Relaxed structures from a DFT study of MoCl5 adsorbed on hydroxylated monoclinic HfO2(-111), with 2.3 terminal OH, 2.3 bridging OH and 2.3 H2O per nm²

They can include metastable forms and reference structures, such as a clean host or a free molecule. Learned potentials proposed many of the starting structures, and made any amorphous part.

A slab (Cl5H24Hf36MoO84, net moment 1 μB), relaxed in r2SCAN+rVV10 with the first 54 atoms held:
150
Lattice="11.8704 0 0 -4.9449 11.0328 0 0 0 32" pbc="T T F"
H 5.781 0.335 5.001
H 0.175 4.016 5.002
H 6.436 7.677 5
H 2.74 1.61 5.149
H 3.403 8.965 5.148
O 3.085 2.509 5.249
H 2.27 3.106 5.204
H 9.008 5.277 5.155
O -2.521 6.178 5.25
H 8.532 6.772 5.204
O 3.746 9.864 5.249
H 2.93 10.46 5.204
O 6.57 0.337 5.549
O 7.226 7.679 5.548
O 0.965 4.016 5.55
H 7.351 2.435 5.778
H 1.745 6.111 5.779
H -3.86 9.795 5.774
O 7.866 3.129 6.224
O 2.26 6.805 6.224
O -3.345 10.486 6.223
O 10.631 0.476 6.784
O 5.026 4.154 6.785
O -0.58 7.831 6.784
O 4.208 0.469 6.934
O -1.397 4.146 6.936
O 4.867 7.824 6.936
Hf 9.511 2.274 7.338
Hf 3.906 5.952 7.338
Hf -1.699 9.63 7.337
Hf 3.778 2.548 7.42
Hf -1.828 6.225 7.42
Hf 4.438 9.903 7.42
O 8.237 0.675 7.487
O 2.632 4.353 7.487
O -2.974 8.031 7.483
Hf 6.253 0.118 7.598
O 1.75 1.951 7.561
Hf 0.649 3.796 7.598
O 8.016 5.628 7.565
Hf 6.913 7.473 7.598
O 2.41 9.307 7.561
Hf 0.501 0.396 7.899
Hf 6.766 4.074 7.9
Hf 1.161 7.751 7.899
O 5.815 2.093 8.199
O 0.21 5.771 8.199
O 6.476 9.449 8.198
O -0.583 2.231 8.48
O 5.682 5.909 8.48
O 0.077 9.586 8.479
O 8.479 3.11 8.806
O 2.873 6.789 8.806
O -2.731 10.466 8.805
O 3.745 2.856 9.45
O -1.863 6.539 9.455
O 4.405 10.22 9.459
O 6.614 0.16 9.847
O 1.022 3.831 9.831
O 7.288 7.541 9.842
O 0.208 0.285 10.027
O 6.47 3.978 10.021
O 0.858 7.657 10.025
Hf -0.131 5.664 10.342
Hf 5.467 1.998 10.355
Hf 6.112 9.352 10.351
O 4.855 7.769 10.54
O 4.2 0.412 10.588
Hf -0.264 2.289 10.615
O -1.399 4.089 10.563
Hf 5.999 5.984 10.617
Hf 0.386 9.661 10.664
O 9.656 1.677 10.837
Hf 8.512 3.497 10.801
Hf 2.9 7.178 10.805
Hf -2.687 10.846 10.819
O 4.059 5.365 10.853
O -1.571 9.04 10.85
Hf 8.386 0.103 11.041
Hf 2.795 3.78 11.026
Hf -2.815 7.447 11.036
O 1.786 1.792 11.397
O 8.035 5.503 11.38
O 2.409 9.175 11.391
O 1.634 5.624 11.545
O 7.24 1.943 11.554
O -3.991 9.309 11.617
O 4.494 2.877 11.926
O -1.099 6.563 11.922
O 5.143 10.199 11.955
O -0.213 2.696 12.604
O 6.078 6.487 12.613
O 0.386 10.046 12.699
O 8.858 3.58 12.907
O 3.253 7.243 12.919
O -2.33 10.889 13.019
O 8.028 0.021 13.185
O 2.445 3.708 13.153
O -3.128 7.39 13.199
Hf 1.49 1.725 13.517
Hf 7.755 5.401 13.509
Hf 2.136 9.067 13.517
O 6.471 3.866 13.603
O 0.192 0.167 13.744
Hf -3.659 9.367 13.743
Hf 7.63 2.03 13.767
Hf 2.019 5.658 13.772
O 0.905 7.469 13.813
Hf 4.486 3.298 13.949
O 0.037 5.062 13.873
Hf -1.082 6.801 13.944
O 5.66 1.477 14.037
Hf 5.109 10.615 13.972
Hf -1.267 3.49 14.086
Hf 5.007 7.202 14.11
O 6.338 8.809 14.15
O 9.674 1.618 14.333
Hf -0.563 10.999 14.261
O 4.051 5.347 14.428
O 3.233 1.736 14.588
O -2.361 5.283 14.608
O -1.581 8.901 14.572
O 3.895 8.97 14.615
O 1.141 9.994 15.131
O 0.381 2.634 15.166
O 6.615 6.213 15.178
H -1.523 8.853 15.543
O 7.583 2.565 15.749
H 0.906 3.264 15.686
O 1.726 5.372 15.815
H 7.163 6.647 15.86
O -3.707 9.89 15.872
H 1.156 9.71 16.049
H 6.145 3.053 16.116
O 5.232 3.497 16.059
H 5.44 4.441 16.134
O -0.34 6.845 16.082
H 0.477 6.254 16.178
O 5.272 10.908 16.192
H 8.163 2.139 16.384
H 2.503 5.362 16.38
H 10.811 0.598 16.454
H -0.982 6.691 16.792
H 5.446 10.189 16.834
Cl -1.112 10.735 16.881
Cl -3.031 7.398 17.177
Mo -3.474 9.824 17.596
Cl 0.839 0.969 18.079
Cl 6.318 9.033 18.325
Cl -2.34 9.498 19.572

A slab (Cl5H24Hf36MoO84, net moment 1 μB), relaxed in r2SCAN+rVV10 with the first 54 atoms held:
150
Lattice="11.8704 0 0 -4.9449 11.0328 0 0 0 32" pbc="T T F"
H 5.781 0.335 5.001
H 0.175 4.016 5.002
H 6.436 7.677 5
H 2.74 1.61 5.149
H 3.403 8.965 5.148
O 3.085 2.509 5.249
H 2.27 3.106 5.204
H 9.008 5.277 5.155
O -2.521 6.178 5.25
H 8.532 6.772 5.204
O 3.746 9.864 5.249
H 2.93 10.46 5.204
O 6.57 0.337 5.549
O 7.226 7.679 5.548
O 0.965 4.016 5.55
H 7.351 2.435 5.778
H 1.745 6.111 5.779
H -3.86 9.795 5.774
O 7.866 3.129 6.224
O 2.26 6.805 6.224
O -3.345 10.486 6.223
O 10.631 0.476 6.784
O 5.026 4.154 6.785
O -0.58 7.831 6.784
O 4.208 0.469 6.934
O -1.397 4.146 6.936
O 4.867 7.824 6.936
Hf 9.511 2.274 7.338
Hf 3.906 5.952 7.338
Hf -1.699 9.63 7.337
Hf 3.778 2.548 7.42
Hf -1.828 6.225 7.42
Hf 4.438 9.903 7.42
O 8.237 0.675 7.487
O 2.632 4.353 7.487
O -2.974 8.031 7.483
Hf 6.253 0.118 7.598
O 1.75 1.951 7.561
Hf 0.649 3.796 7.598
O 8.016 5.628 7.565
Hf 6.913 7.473 7.598
O 2.41 9.307 7.561
Hf 0.501 0.396 7.899
Hf 6.766 4.074 7.9
Hf 1.161 7.751 7.899
O 5.815 2.093 8.199
O 0.21 5.771 8.199
O 6.476 9.449 8.198
O -0.583 2.231 8.48
O 5.682 5.909 8.48
O 0.077 9.586 8.479
O 8.479 3.11 8.806
O 2.873 6.789 8.806
O -2.731 10.466 8.805
O 3.747 2.862 9.451
O -1.859 6.545 9.452
O 4.405 10.225 9.458
O 6.616 0.165 9.846
O 1.025 3.834 9.831
O 7.288 7.538 9.843
O 0.209 0.289 10.027
O 6.469 3.978 10.021
O 0.857 7.658 10.026
Hf -0.127 5.661 10.339
Hf 6.11 9.354 10.349
Hf 5.469 2 10.353
O -1.4 4.084 10.54
O 4.856 7.77 10.54
O 4.197 0.412 10.568
Hf -0.264 2.295 10.617
Hf 5.998 5.984 10.623
Hf 0.388 9.665 10.662
Hf 8.515 3.499 10.804
Hf 2.898 7.182 10.803
Hf -2.684 10.852 10.815
O 9.662 1.68 10.851
O 4.058 5.367 10.855
O -1.566 9.036 10.871
Hf 8.386 0.107 11.043
Hf 2.795 3.784 11.031
Hf -2.814 7.44 11.03
O 1.779 1.8 11.392
O 8.032 5.499 11.381
O 2.414 9.181 11.387
O 1.635 5.626 11.544
O 7.244 1.947 11.557
O -3.991 9.311 11.607
O 4.493 2.866 11.928
O -1.124 6.507 11.921
O 5.147 10.208 11.951
O -0.195 2.748 12.613
O 6.077 6.481 12.622
O 0.404 10.1 12.683
O 8.883 3.586 12.916
O 3.262 7.249 12.913
O -2.332 10.904 13.004
O 8.036 0.029 13.189
O 2.447 3.722 13.162
O -3.131 7.388 13.191
Hf 1.505 1.739 13.512
Hf 7.766 5.402 13.512
Hf 2.136 9.074 13.512
O 6.485 3.863 13.599
O 0.861 7.5 13.652
Hf -3.666 9.371 13.717
O 0.201 0.166 13.76
Hf 7.643 2.038 13.775
Hf 2.033 5.698 13.769
Hf 4.497 3.294 13.947
Hf -1.079 6.813 13.932
O 0.08 5.083 13.994
Hf 5.111 10.617 13.968
O 5.681 1.474 14.065
Hf -1.249 3.493 14.113
Hf 4.999 7.197 14.119
O 6.333 8.804 14.129
Hf -0.56 11.003 14.248
O 9.683 1.622 14.355
O 4.072 5.312 14.396
O -1.606 8.92 14.539
O 3.243 1.729 14.586
O -2.353 5.294 14.62
O 3.899 8.974 14.596
O 0.414 2.627 15.145
O 1.109 9.957 15.134
O 6.624 6.217 15.191
H -1.5 8.87 15.506
O 7.606 2.601 15.752
O 1.993 6.258 15.767
H 7.158 6.632 15.889
O -3.748 9.787 15.878
H 0.516 2.19 16.005
O -0.336 7.058 16.038
H 1.096 9.618 16.033
H 6.159 3.066 16.116
O 5.24 3.496 16.061
H 5.435 4.443 16.138
H 0.627 6.698 16.122
O 5.14 10.804 16.208
H 8.173 2.154 16.385
H 2.567 5.816 16.397
H 10.697 0.408 16.621
H -0.888 6.848 16.803
H 5.214 10.011 16.769
Cl -1.191 10.708 16.883
Cl -2.977 7.401 17.399
Mo -3.541 9.757 17.601
Cl 0.623 0.977 17.884
Cl 6.264 8.958 18.339
Cl -2.489 9.788 19.647

A slab (Cl5H24Hf36MoO84, net moment 1 μB), relaxed in r2SCAN+rVV10 with the first 54 atoms held:
150
Lattice="11.8704 0 0 -4.9449 11.0328 0 0 0 32" pbc="T T F"
H 5.781 0.335 5.001
H 0.175 4.016 5.002
H 6.436 7.677 5
H 2.74 1.61 5.149
H 3.403 8.965 5.148
O 3.085 2.509 5.249
H 2.27 3.106 5.204
H 9.008 5.277 5.155
O -2.521 6.178 5.25
H 8.532 6.772 5.204
O 3.746 9.864 5.249
H 2.93 10.46 5.204
O 6.57 0.337 5.549
O 7.226 7.679 5.548
O 0.965 4.016 5.55
H 7.351 2.435 5.778
H 1.745 6.111 5.779
H -3.86 9.795 5.774
O 7.866 3.129 6.224
O 2.26 6.805 6.224
O -3.345 10.486 6.223
O 10.631 0.476 6.784
O 5.026 4.154 6.785
O -0.58 7.831 6.784
O 4.208 0.469 6.934
O -1.397 4.146 6.936
O 4.867 7.824 6.936
Hf 9.511 2.274 7.338
Hf 3.906 5.952 7.338
Hf -1.699 9.63 7.337
Hf 3.778 2.548 7.42
Hf -1.828 6.225 7.42
Hf 4.438 9.903 7.42
O 8.237 0.675 7.487
O 2.632 4.353 7.487
O -2.974 8.031 7.483
Hf 6.253 0.118 7.598
O 1.75 1.951 7.561
Hf 0.649 3.796 7.598
O 8.016 5.628 7.565
Hf 6.913 7.473 7.598
O 2.41 9.307 7.561
Hf 0.501 0.396 7.899
Hf 6.766 4.074 7.9
Hf 1.161 7.751 7.899
O 5.815 2.093 8.199
O 0.21 5.771 8.199
O 6.476 9.449 8.198
O -0.583 2.231 8.48
O 5.682 5.909 8.48
O 0.077 9.586 8.479
O 8.479 3.11 8.806
O 2.873 6.789 8.806
O -2.731 10.466 8.805
O 3.745 2.856 9.45
O -1.863 6.539 9.455
O 4.405 10.22 9.459
O 6.615 0.161 9.848
O 1.022 3.831 9.831
O 7.288 7.542 9.842
O 0.209 0.285 10.027
O 6.47 3.978 10.021
O 0.858 7.657 10.025
Hf -0.131 5.664 10.342
Hf 5.467 1.998 10.355
Hf 6.112 9.353 10.352
O 4.855 7.769 10.54
O 4.2 0.412 10.588
Hf -0.263 2.289 10.615
O -1.399 4.089 10.563
Hf 5.999 5.984 10.617
Hf 0.387 9.662 10.664
O 9.656 1.677 10.837
Hf 8.512 3.498 10.801
Hf 2.9 7.179 10.805
Hf -2.686 10.847 10.819
O 4.059 5.365 10.853
O -1.571 9.04 10.851
Hf 8.387 0.103 11.042
Hf 2.795 3.78 11.026
Hf -2.815 7.448 11.036
O 1.786 1.793 11.397
O 8.036 5.503 11.38
O 2.409 9.175 11.392
O 1.634 5.624 11.545
O 7.24 1.944 11.554
O -3.99 9.309 11.617
O 4.494 2.877 11.926
O -1.099 6.563 11.922
O 5.143 10.2 11.955
O -0.213 2.697 12.604
O 6.079 6.486 12.613
O 0.388 10.048 12.698
O 8.859 3.581 12.908
O 3.254 7.244 12.919
O -2.33 10.89 13.019
O 8.029 0.022 13.186
O 2.445 3.709 13.154
O -3.127 7.391 13.199
Hf 1.49 1.726 13.517
Hf 7.756 5.401 13.509
Hf 2.137 9.067 13.517
O 6.472 3.866 13.602
O 0.193 0.168 13.746
Hf -3.659 9.368 13.744
Hf 7.631 2.031 13.767
Hf 2.02 5.659 13.773
O 0.905 7.47 13.81
Hf 4.487 3.298 13.949
O 0.038 5.063 13.877
Hf -1.082 6.802 13.943
O 5.662 1.478 14.039
Hf 5.109 10.615 13.973
Hf -1.266 3.49 14.087
Hf 5.008 7.203 14.111
O 6.338 8.809 14.149
O 9.674 1.619 14.332
Hf -0.562 11 14.261
O 4.052 5.348 14.427
O 3.234 1.736 14.588
O -2.361 5.284 14.609
O -1.582 8.902 14.572
O 3.896 8.971 14.616
O 1.14 9.992 15.132
O 0.38 2.632 15.167
O 6.616 6.213 15.179
H -1.521 8.855 15.542
O 7.586 2.569 15.748
H 0.905 3.257 15.692
O 1.73 5.388 15.818
H 7.164 6.645 15.861
O -3.707 9.884 15.875
H 1.152 9.707 16.049
H 6.147 3.057 16.115
O 5.234 3.501 16.058
H 5.443 4.446 16.131
O -0.34 6.858 16.081
H 0.478 6.269 16.179
O 5.276 10.908 16.193
H 8.165 2.141 16.383
H 2.508 5.376 16.382
H 10.819 0.595 16.455
H -0.981 6.704 16.792
H 5.446 10.188 16.834
Cl -1.112 10.733 16.88
Cl -3.031 7.396 17.19
Mo -3.474 9.821 17.599
Cl 0.841 0.97 18.078
Cl 6.317 9.036 18.331
Cl -2.338 9.507 19.575

A slab (Cl5H24Hf36MoO84, net moment 1 μB), relaxed in r2SCAN+rVV10 with the first 54 atoms held:
150
Lattice="11.8704 0 0 -4.9449 11.0328 0 0 0 32" pbc="T T F"
H 5.781 0.335 5.001
H 0.175 4.016 5.002
H 6.436 7.677 5
H 2.74 1.61 5.149
H 3.403 8.965 5.148
O 3.085 2.509 5.249
H 2.27 3.106 5.204
H 9.008 5.277 5.155
O -2.521 6.178 5.25
H 8.532 6.772 5.204
O 3.746 9.864 5.249
H 2.93 10.46 5.204
O 6.57 0.337 5.549
O 7.226 7.679 5.548
O 0.965 4.016 5.55
H 7.351 2.435 5.778
H 1.745 6.111 5.779
H -3.86 9.795 5.774
O 7.866 3.129 6.224
O 2.26 6.805 6.224
O -3.345 10.486 6.223
O 10.631 0.476 6.784
O 5.026 4.154 6.785
O -0.58 7.831 6.784
O 4.208 0.469 6.934
O -1.397 4.146 6.936
O 4.867 7.824 6.936
Hf 9.511 2.274 7.338
Hf 3.906 5.952 7.338
Hf -1.699 9.63 7.337
Hf 3.778 2.548 7.42
Hf -1.828 6.225 7.42
Hf 4.438 9.903 7.42
O 8.237 0.675 7.487
O 2.632 4.353 7.487
O -2.974 8.031 7.483
Hf 6.253 0.118 7.598
O 1.75 1.951 7.561
Hf 0.649 3.796 7.598
O 8.016 5.628 7.565
Hf 6.913 7.473 7.598
O 2.41 9.307 7.561
Hf 0.501 0.396 7.899
Hf 6.766 4.074 7.9
Hf 1.161 7.751 7.899
O 5.815 2.093 8.199
O 0.21 5.771 8.199
O 6.476 9.449 8.198
O -0.583 2.231 8.48
O 5.682 5.909 8.48
O 0.077 9.586 8.479
O 8.479 3.11 8.806
O 2.873 6.789 8.806
O -2.731 10.466 8.805
O 3.747 2.863 9.464
O -1.862 6.543 9.456
O 4.403 10.21 9.452
O 6.622 0.185 9.843
O 1.018 3.835 9.842
O 7.285 7.522 9.833
O 0.203 0.296 10.023
O 6.473 3.967 10.028
O 0.859 7.649 10.021
Hf 6.132 9.344 10.347
Hf 5.454 1.998 10.359
Hf -0.141 5.678 10.359
O 4.198 0.413 10.556
Hf -0.268 2.298 10.629
O -1.403 4.093 10.571
Hf 6.002 5.976 10.618
O 4.863 7.768 10.572
Hf 0.391 9.658 10.622
O 9.64 1.69 10.834
Hf 8.519 3.505 10.805
O 4.054 5.351 10.844
Hf 2.904 7.165 10.807
O -1.552 9.043 10.848
Hf -2.7 10.847 10.816
Hf 8.393 0.096 11.026
Hf 2.785 3.775 11.048
Hf -2.815 7.46 11.043
O 1.765 1.81 11.397
O 8.041 5.495 11.388
O 2.42 9.168 11.369
O 7.231 1.954 11.616
O 1.634 5.612 11.559
O -3.974 9.301 11.57
O -1.111 6.568 11.938
O 5.16 10.254 11.917
O 4.495 2.848 11.968
O -0.239 2.703 12.639
O 6.055 6.393 12.613
O 0.441 10.117 12.633
O 8.852 3.585 12.939
O 3.247 7.251 12.924
O -2.345 10.92 12.948
O 8.023 0.001 13.167
O 2.431 3.688 13.198
O -3.162 7.383 13.196
Hf 1.496 1.717 13.521
Hf 7.757 5.406 13.523
Hf 2.155 9.064 13.503
Hf 7.618 2 13.731
O 0.88 7.502 13.709
O 0.232 0.163 13.79
O 6.474 3.842 13.757
Hf 2.002 5.671 13.79
Hf -3.596 9.357 13.805
O 6.296 8.787 13.934
Hf 5.141 10.592 13.925
Hf 4.482 3.266 13.989
O 0.023 5.098 13.976
Hf -1.122 6.925 13.974
Hf -1.272 3.523 14.134
Hf 5.008 7.204 14.086
O 5.723 1.441 14.196
Hf -0.577 10.87 14.155
O 9.628 1.584 14.372
O 4.063 5.317 14.382
O -1.57 9.009 14.481
O 3.248 1.634 14.623
O -2.371 5.34 14.62
O 3.892 8.996 14.622
O 0.367 2.606 15.207
O 6.64 6.311 15.187
O 1.039 9.845 15.174
H 0.877 3.228 15.745
H 7.162 6.931 15.716
O 1.778 5.65 15.839
H 1.563 10.305 15.846
O -3.95 9.303 15.869
O -0.394 7.051 16.109
O 5.78 10.636 16.131
O 4.751 3.45 16.224
H 0.443 6.491 16.189
H -0.093 7.968 16.196
H 6.646 10.053 16.179
H 11.015 0.51 16.323
Cl 7.835 2.923 16.28
H 5.506 4.026 16.421
H 2.561 5.59 16.392
H -3.207 9.341 16.477
H 4.941 2.604 16.685
H 4.12 10.734 16.698
O 3.188 11.013 16.887
Cl 5.381 0.757 17.623
Mo 7.686 1.204 18.213
Cl 9.941 1.562 18.595
Cl 7.053 3.105 19.33
Cl 2.553 10.876 20.01
